Relaxed crystal structures

SiTe (Cmcm), relaxed in r2SCAN+rVV10:
{"group": "Cmcm", "cell": {"a": 4.099, "b": 8.636, "c": 14.02}, "sites": [["Si", "4c", 0, 0.3241, 0.25], ["Si", "4c", 0, 0.9646, 0.25], ["Te", "8f", 0, 0.1442, 0.1073]]}

Zn2SiTe4 (I-4), relaxed in r2SCAN+rVV10:
{"group": "I-4", "cell": {"a": 5.864, "c": 11.83}, "sites": [["Zn", "2a", 0, 0, 0], ["Zn", "2c", 0, 0.5, 0.25], ["Si", "2b", 0, 0, 0.5], ["Te", "8g", 0.2793, 0.2409, 0.1319]]}
